Relaxed structures from a DFT study of O at the Σ3 (112)[1-10] symmetric tilt grain boundary (coherent twin) in bcc Mo

They can include metastable forms and reference structures, such as a clean host or a free molecule. Learned potentials proposed many of the starting structures, and made any amorphous part.

A bicrystal and its third vector (Mo120O), relaxed in r2SCAN:
121
Lattice="8.9117 0 0 4.4559 8.186 -0.0002 0 -0.0007 25.9453" pbc="T T T"
Mo 2.224 0.465 0.001
Mo 6.68 0.465 0.001
Mo 2.228 3.193 0.001
Mo 6.676 3.193 0.001
Mo 6.678 5.923 0.001
Mo 11.138 5.923 0.001
Mo 4.452 2.267 1.362
Mo 8.908 2.267 1.36
Mo 4.452 4.996 1.363
Mo 8.908 4.994 1.364
Mo 4.452 7.727 1.367
Mo 8.908 7.722 1.363
Mo 2.227 1.37 2.614
Mo 6.677 1.37 2.614
Mo 6.68 4.1 2.615
Mo 11.136 4.1 2.615
Mo 6.681 6.827 2.615
Mo 11.135 6.827 2.615
Mo 4.452 0.445 3.904
Mo 8.908 0.444 3.896
Mo 4.452 3.175 3.902
Mo 8.908 3.171 3.899
Mo 4.452 5.902 3.902
Mo 8.908 5.903 3.897
Mo 2.222 2.265 5.178
Mo 6.682 2.265 5.178
Mo 6.68 4.995 5.181
Mo 11.135 4.995 5.181
Mo 6.68 7.722 5.18
Mo 11.136 7.722 5.18
Mo 4.452 1.359 6.47
Mo 8.908 1.356 6.471
Mo 4.452 4.085 6.468
Mo 8.908 4.093 6.466
Mo 4.452 6.816 6.466
Mo 8.908 6.817 6.476
Mo 2.225 0.453 7.763
Mo 6.679 0.453 7.763
Mo 2.227 3.181 7.76
Mo 6.677 3.181 7.76
Mo 6.679 5.906 7.764
Mo 11.136 5.906 7.764
Mo 8.908 2.293 9.007
Mo 4.452 4.99 9.04
Mo 8.908 5.009 9.05
Mo 8.908 7.73 9.049
Mo 4.452 2.27 9.051
Mo 4.452 7.723 9.056
Mo 2.226 1.354 10.327
Mo 6.678 1.354 10.327
Mo 2.217 4.069 10.338
Mo 6.686 4.069 10.338
Mo 6.683 6.805 10.33
Mo 11.132 6.805 10.33
Mo 8.907 0.587 11.485
Mo 4.452 0.421 11.624
Mo 4.452 3.165 11.6
Mo 8.908 3.198 11.584
Mo 4.452 5.808 11.551
Mo 8.908 5.918 11.601
Mo 2.227 2.24 12.974
Mo 6.676 2.24 12.974
Mo 6.715 4.932 12.974
Mo 11.1 4.933 12.974
O 4.455 7.391 12.973
Mo 6.684 7.669 12.974
Mo 11.13 7.671 12.974
Mo 4.452 0.42 14.323
Mo 4.452 3.164 14.348
Mo 8.908 5.917 14.346
Mo 8.908 3.197 14.364
Mo 4.452 5.807 14.396
Mo 8.907 0.586 14.462
Mo 2.226 1.353 15.62
Mo 6.678 1.353 15.62
Mo 2.217 4.068 15.609
Mo 6.686 4.068 15.609
Mo 6.683 6.804 15.617
Mo 11.132 6.804 15.617
Mo 4.452 2.269 16.896
Mo 8.908 2.292 16.941
Mo 4.452 4.989 16.908
Mo 8.908 5.008 16.898
Mo 4.452 7.722 16.891
Mo 8.908 7.729 16.898
Mo 2.225 0.452 18.184
Mo 6.679 0.452 18.184
Mo 2.227 3.181 18.187
Mo 6.677 3.181 18.187
Mo 6.679 5.905 18.184
Mo 11.136 5.905 18.184
Mo 4.452 1.358 19.477
Mo 8.908 1.356 19.477
Mo 4.452 4.084 19.479
Mo 8.908 4.093 19.481
Mo 4.452 6.815 19.481
Mo 8.908 6.816 19.471
Mo 2.222 2.264 20.77
Mo 6.682 2.264 20.77
Mo 6.68 4.994 20.767
Mo 11.135 4.994 20.767
Mo 6.68 7.721 20.768
Mo 11.135 7.721 20.768
Mo 4.452 0.444 22.044
Mo 4.452 3.174 22.045
Mo 8.908 3.17 22.048
Mo 4.452 5.901 22.046
Mo 8.908 0.443 22.051
Mo 8.908 5.902 22.05
Mo 2.227 1.369 23.334
Mo 6.677 1.369 23.334
Mo 6.68 4.099 23.333
Mo 11.136 4.099 23.333
Mo 6.681 6.826 23.332
Mo 11.135 6.826 23.332
Mo 4.452 2.265 24.585
Mo 8.908 2.266 24.587
Mo 4.452 4.995 24.585
Mo 8.908 4.993 24.584
Mo 4.452 7.726 24.58
Mo 8.908 7.721 24.584

A bicrystal and its third vector (Mo60O), relaxed in r2SCAN:
61
Lattice="4.4559 2.7287 -0.0001 -4.4559 5.4573 -0.0004 0.0003 -0.0015 26.0109" pbc="T T T"
Mo -2.221 3.206 0.001
Mo 2.234 3.205 0.001
Mo -2.222 5.935 0
Mo 0.003 2.279 1.359
Mo 0.005 5.008 1.361
Mo 0.004 7.736 1.363
Mo 2.23 1.383 2.613
Mo -2.223 4.109 2.615
Mo 2.231 4.11 2.613
Mo 0.001 0.456 3.897
Mo 0.002 3.183 3.9
Mo 0.002 5.914 3.899
Mo 2.228 2.272 5.178
Mo -2.228 5.003 5.178
Mo 2.228 5.001 5.178
Mo -0.001 1.364 6.47
Mo -0.003 4.097 6.461
Mo 0.001 6.821 6.466
Mo -2.233 3.179 7.76
Mo 2.226 3.182 7.76
Mo -2.229 5.911 7.76
Mo -0.005 2.293 9.017
Mo -0.009 4.989 9.044
Mo 0 7.725 9.058
Mo -2.233 4.069 10.332
Mo 2.23 4.08 10.342
Mo -2.239 6.804 10.33
Mo -0.002 0.554 11.493
Mo 0.012 3.177 11.624
Mo -0.018 5.82 11.586
Mo 2.193 2.222 13.006
Mo -2.238 4.865 13.006
Mo 2.258 4.924 13.006
O 0.009 7.386 13.006
Mo 0.012 3.177 14.389
Mo -0.017 5.819 14.427
Mo -0.002 0.553 14.519
Mo -2.233 4.069 15.681
Mo 2.23 4.079 15.67
Mo -2.239 6.804 15.682
Mo -0.004 2.293 16.996
Mo -0.009 4.989 16.968
Mo 0 7.725 16.955
Mo -2.233 3.179 18.252
Mo 2.227 3.182 18.252
Mo -2.229 5.91 18.251
Mo -0.001 1.364 19.542
Mo 0.001 6.821 19.547
Mo -0.003 4.097 19.551
Mo 2.228 2.272 20.834
Mo -2.228 5.002 20.835
Mo 2.228 5 20.834
Mo 0.001 0.455 22.115
Mo 0.002 3.182 22.112
Mo 0.002 5.914 22.114
Mo 2.231 1.382 23.4
Mo -2.223 4.108 23.397
Mo 2.232 4.109 23.399
Mo 0.005 7.735 24.649
Mo 0.004 2.278 24.653
Mo 0.005 5.007 24.651

A bicrystal and its third vector (Mo20O), relaxed in r2SCAN:
21
Lattice="4.4559 0 0 0 2.7287 0 -0.0001 0.0001 26.3864" pbc="T T T"
Mo 2.223 0.462 0.001
Mo 4.451 2.266 1.357
Mo 2.223 1.371 2.617
Mo 4.451 0.455 3.903
Mo 2.223 2.274 5.182
Mo 4.451 1.376 6.46
Mo 2.223 0.464 7.77
Mo 4.451 2.299 9.041
Mo 2.224 1.359 10.367
Mo 4.452 0.443 11.526
O 0.005 1.937 13.194
Mo 2.223 2.048 13.194
Mo 4.452 0.444 14.862
Mo 2.224 1.361 16.022
Mo 4.451 2.3 17.347
Mo 2.223 0.465 18.619
Mo 4.451 1.377 19.928
Mo 2.223 2.275 21.206
Mo 4.451 0.455 22.485
Mo 2.223 1.372 23.771
Mo 4.451 2.266 25.031
